Relaxed crystal structures

Sc4IrIn3 (P4/mmm), relaxed in PBEsol:
{"group": "P4/mmm", "cell": {"a": 3.149, "c": 16.347}, "sites": [["Sc", "2g", 0, 0, 0.1002], ["Sc", "2g", 0, 0, 0.3678], ["Ir", "1c", 0.5, 0.5, 0], ["In", "1d", 0.5, 0.5, 0.5], ["In", "2h", 0.5, 0.5, 0.2372]]}
